Relaxed structures from a DFT study of S on Si's site in SiC (P63mc)

They can include metastable forms and reference structures, such as a clean host or a free molecule. Learned potentials proposed many of the starting structures, and made any amorphous part.

A periodic cell (C80SSi79), relaxed in HSE06:
160
Lattice="-6.1558 10.6622 0 7.6948 -2.6655 -10.0772 -12.3116 -5.3311 0" pbc="T T T"
Si -0.047 -5.358 -10.057
Si -1.54 -2.669 -10.076
Si 1.57 -2.645 -10.072
Si -4.663 2.639 -10.057
Si -1.505 2.683 -10.072
S -3.54 5.065 -9.881
C -6.155 -5.323 -8.188
C -3.086 -5.331 -8.188
C -7.694 -2.667 -8.188
C -4.616 -2.663 -8.188
C -1.539 -2.665 -8.189
C 1.541 -2.669 -8.194
C 4.625 -2.658 -8.199
C -9.228 -0.002 -8.187
C -6.158 -0.007 -8.187
C -3.077 0.001 -8.189
C -0.001 0 -8.193
C 3.079 0.001 -8.19
C -4.629 2.647 -8.175
C -10.773 2.667 -8.192
C -7.699 2.663 -8.185
C -1.54 2.67 -8.194
C 1.541 2.666 -8.191
C -6.178 5.33 -8.175
C -3.112 5.312 -8.161
C 0.01 5.336 -8.2
Si -4.623 -6.22 -7.559
Si -6.154 -3.552 -7.555
Si -3.08 -3.554 -7.556
Si -0.006 -3.556 -7.555
Si -7.696 -0.893 -7.555
Si -4.617 -0.889 -7.555
Si -1.539 -0.888 -7.558
Si 1.541 -0.884 -7.56
Si 4.621 -0.886 -7.564
Si -9.239 1.774 -7.558
Si -3.082 1.774 -7.555
Si 0.005 1.777 -7.56
Si 3.08 1.777 -7.558
Si -1.507 4.442 -7.576
Si 1.542 4.445 -7.564
Si -3.063 7.137 -7.576
Si 0.001 7.11 -7.566
Si -6.168 1.763 -7.548
Si -7.713 4.439 -7.548
Si -4.665 4.415 -7.538
C -7.695 -6.22 -5.665
C -9.233 -3.554 -5.662
C -6.154 -3.552 -5.658
C -3.078 -3.554 -5.662
C -10.775 -0.889 -5.666
C -7.696 -0.891 -5.659
C -4.617 -0.887 -5.661
C -1.539 -0.888 -5.666
C 1.538 -0.89 -5.668
C -12.311 1.778 -5.668
C -9.237 1.775 -5.661
C -6.162 1.772 -5.654
C -3.079 1.78 -5.667
C -0.001 1.778 -5.667
C -10.776 4.443 -5.661
C -7.703 4.44 -5.654
C -4.633 4.434 -5.651
C -1.548 4.448 -5.682
C -6.155 7.105 -5.667
C -3.078 7.098 -5.683
Si -6.157 -5.33 -5.038
Si -7.695 -2.667 -5.036
Si -4.612 -2.662 -5.034
Si -1.536 -2.666 -5.038
Si -9.237 -0.002 -5.039
Si -6.157 -0.005 -5.035
Si -3.077 0.004 -5.038
Si -0.002 -0.001 -5.038
Si 3.077 -0.002 -5.042
Si -10.775 2.666 -5.041
Si -7.7 2.662 -5.034
Si -4.621 2.66 -5.031
Si -1.542 2.667 -5.045
Si 1.538 2.666 -5.041
Si -9.24 5.333 -5.037
Si -6.163 5.331 -5.032
Si -3.087 5.326 -5.044
Si -0.002 5.335 -5.047
Si -4.618 7.994 -5.045
Si -1.537 7.994 -5.047
C -9.236 -5.332 -3.155
C -10.772 -2.666 -3.152
C -12.312 0.002 -3.156
C -3.077 0.011 -3.164
C 0 0 -3.152
C -13.851 2.665 -3.157
C -1.537 2.672 -3.157
C -3.078 5.331 -3.157
C -7.685 7.993 -3.165
C -4.612 7.995 -3.157
C -7.689 -2.664 -3.14
C -4.599 -2.655 -3.139
C -9.234 -0.001 -3.149
C -6.155 -0.004 -3.141
C -10.773 2.667 -3.15
C -7.697 2.665 -3.144
C -4.618 2.664 -3.146
C -12.308 5.335 -3.142
C -9.237 5.335 -3.142
C -6.158 5.331 -3.146
Si -10.776 -4.444 -2.52
Si -7.701 -4.446 -2.52
Si -12.312 -1.774 -2.522
Si -9.237 -1.778 -2.517
Si -6.135 -1.784 -2.538
Si -3.042 -1.756 -2.478
Si -13.851 0.888 -2.523
Si -10.773 0.89 -2.521
Si -7.695 0.885 -2.52
Si -4.606 0.886 -2.518
Si -1.54 0.891 -2.515
Si -15.389 3.552 -2.522
Si -12.313 3.552 -2.519
Si -9.236 3.557 -2.521
Si -6.155 3.555 -2.517
Si -3.076 3.554 -2.521
Si -10.768 6.241 -2.539
Si -7.692 6.231 -2.518
Si -4.616 6.221 -2.521
Si -6.155 8.884 -2.515
C -9.096 8.966 -0.678
C -10.773 -4.44 -0.625
C -12.309 -1.762 -0.627
C -9.25 -1.778 -0.622
C -6.197 -1.792 -0.612
C -13.85 0.885 -0.627
C -10.766 0.895 -0.625
C -7.686 0.874 -0.625
C -4.601 0.892 -0.626
C -1.521 0.927 -0.623
C -15.378 3.55 -0.626
C -12.318 3.541 -0.624
C -9.241 3.571 -0.625
C -6.154 3.555 -0.623
C -3.076 3.559 -0.627
C -13.868 6.209 -0.628
C -10.806 6.192 -0.612
C -7.683 6.233 -0.626
C -4.61 6.219 -0.626
C -6.115 8.883 -0.623
Si -13.843 -2.652 -0.002
Si -10.785 -2.665 -0.002
Si -12.307 0.006 -0.002
Si -3.048 -0.022 -0.028
Si -0.002 0.001 -0.01
Si -16.915 2.666 -0.002
Si -13.852 2.656 -0.001
Si -10.775 2.669 0.001
Si -7.691 2.668 -0.003
Si -4.61 2.667 -0.004
Si -15.403 5.322 -0.001
Si -6.15 5.337 -0.004
Si -3.076 5.33 -0.002
Si -7.699 8.035 -0.028

A periodic cell (C80SSi79, charge -1, net moment 1 μB), relaxed in HSE06:
160
Lattice="-6.1558 10.6622 0 7.6948 -2.6655 -10.0772 -12.3116 -5.3311 0" pbc="T T T"
Si -0.033 -5.35 -10.06
Si 1.559 -2.64 -10.069
Si -4.636 2.64 -10.075
S -3.553 5.09 -9.856
C -6.155 -5.322 -8.188
C -3.085 -5.333 -8.19
C -7.694 -2.667 -8.188
C -4.615 -2.663 -8.191
C -1.539 -2.664 -8.19
C 1.539 -2.657 -8.185
C 4.624 -2.654 -8.196
C -9.228 -0.004 -8.187
C -6.157 -0.009 -8.186
C -3.075 0 -8.191
C 0.001 0.003 -8.19
C 3.078 0.004 -8.19
C -10.773 2.665 -8.192
C -7.695 2.661 -8.19
C -4.622 2.652 -8.182
C -1.542 2.673 -8.201
C 1.54 2.667 -8.191
C -6.179 5.333 -8.176
C 0.005 5.336 -8.199
C -3.115 5.359 -8.088
Si -4.622 -6.222 -7.562
Si -6.153 -3.551 -7.555
Si -3.079 -3.554 -7.559
Si -0.002 -3.554 -7.556
Si -7.695 -0.892 -7.554
Si -4.614 -0.89 -7.556
Si -1.538 -0.887 -7.559
Si 1.538 -0.88 -7.555
Si 4.62 -0.886 -7.566
Si -9.236 1.774 -7.561
Si -6.157 1.767 -7.555
Si -3.079 1.778 -7.561
Si -0.001 1.783 -7.562
Si 3.078 1.778 -7.558
Si -7.706 4.439 -7.556
Si 1.537 4.447 -7.566
Si -1.526 4.453 -7.577
Si -3.067 7.147 -7.551
Si -0.003 7.109 -7.567
Si -4.653 4.428 -7.544
C -7.698 -6.22 -5.671
C -9.233 -3.554 -5.661
C -6.153 -3.552 -5.661
C -3.077 -3.557 -5.667
C -10.774 -0.889 -5.666
C -7.694 -0.893 -5.659
C -4.615 -0.892 -5.662
C -1.539 -0.89 -5.667
C 1.536 -0.886 -5.662
C -12.312 1.778 -5.667
C -9.235 1.774 -5.663
C -6.158 1.768 -5.66
C -3.078 1.78 -5.669
C -0.002 1.778 -5.666
C -10.775 4.44 -5.668
C -7.696 4.434 -5.666
C -1.545 4.446 -5.676
C -6.152 7.104 -5.666
C -3.079 7.115 -5.659
C -4.634 4.431 -5.648
Si -6.161 -5.334 -5.047
Si -7.691 -2.668 -5.033
Si -4.611 -2.668 -5.024
Si -1.535 -2.67 -5.039
Si -9.235 -0.003 -5.039
Si -6.153 -0.007 -5.035
Si -3.077 0.003 -5.039
Si -0.005 0 -5.036
Si 3.077 -0.002 -5.04
Si -13.849 2.667 -5.039
Si -10.774 2.665 -5.041
Si -7.695 2.659 -5.038
Si -4.62 2.66 -5.033
Si -1.542 2.668 -5.043
Si 1.538 2.665 -5.04
Si -9.229 5.326 -5.049
Si -6.16 5.327 -5.033
Si -3.088 5.329 -5.048
Si -0.003 5.333 -5.046
Si -4.619 7.998 -5.035
C -9.236 -5.335 -3.154
C -10.772 -2.668 -3.152
C -12.31 0 -3.155
C -3.079 0.008 -3.168
C -13.848 2.662 -3.152
C -10.77 2.665 -3.15
C -7.69 2.657 -3.15
C -1.537 2.668 -3.155
C -12.32 5.323 -3.168
C -9.218 5.32 -3.175
C -3.077 5.329 -3.156
C -7.685 7.987 -3.169
C -7.688 -2.666 -3.141
C -4.6 -2.674 -3.131
C -9.232 -0.004 -3.148
C -6.151 -0.009 -3.146
C -0.003 -0.002 -3.149
C -4.616 2.66 -3.147
C -6.154 5.327 -3.148
C -4.615 7.996 -3.15
Si -10.776 -4.447 -2.519
Si -7.694 -4.449 -2.524
Si -12.312 -1.776 -2.521
Si -9.233 -1.782 -2.513
Si -6.132 -1.787 -2.516
Si -3.043 -1.763 -2.478
Si -13.851 0.886 -2.523
Si -10.771 0.888 -2.52
Si -7.688 0.881 -2.518
Si -4.607 0.881 -2.517
Si -1.545 0.885 -2.51
Si -15.387 3.55 -2.52
Si -12.311 3.552 -2.514
Si -9.229 3.553 -2.521
Si -6.152 3.551 -2.519
Si -3.076 3.552 -2.521
Si -10.762 6.192 -2.55
Si -7.694 6.224 -2.526
Si -4.616 6.218 -2.521
Si -6.161 8.88 -2.509
C -2.893 -1.667 -0.698
C -10.768 5.972 -0.724
C -10.771 -4.444 -0.625
C -12.309 -1.763 -0.627
C -9.255 -1.783 -0.621
C -6.236 -1.737 -0.609
C -13.853 0.876 -0.627
C -10.767 0.889 -0.626
C -7.687 0.879 -0.623
C -4.603 0.893 -0.625
C -1.519 0.934 -0.619
C -15.374 3.547 -0.625
C -12.328 3.52 -0.621
C -9.214 3.53 -0.626
C -6.15 3.552 -0.624
C -3.076 3.557 -0.626
C -13.859 6.21 -0.634
C -7.685 6.223 -0.633
C -4.609 6.216 -0.625
C -6.11 8.877 -0.619
Si -10.785 -2.667 -0.004
Si -13.842 -2.649 -0.002
Si -12.306 0.004 -0.004
Si -9.232 -0.006 -0.002
Si -3.048 -0.021 -0.027
Si -0.004 -0.004 -0.011
Si -13.851 2.647 -0.001
Si -16.911 2.664 -0.002
Si -10.77 2.666 -0.005
Si -7.685 2.655 -0.003
Si -4.61 2.664 -0.004
Si -15.392 5.324 -0.006
Si -9.204 5.311 -0.017
Si -6.154 5.335 -0.008
Si -3.078 5.326 -0.002
Si -7.703 8.029 -0.031
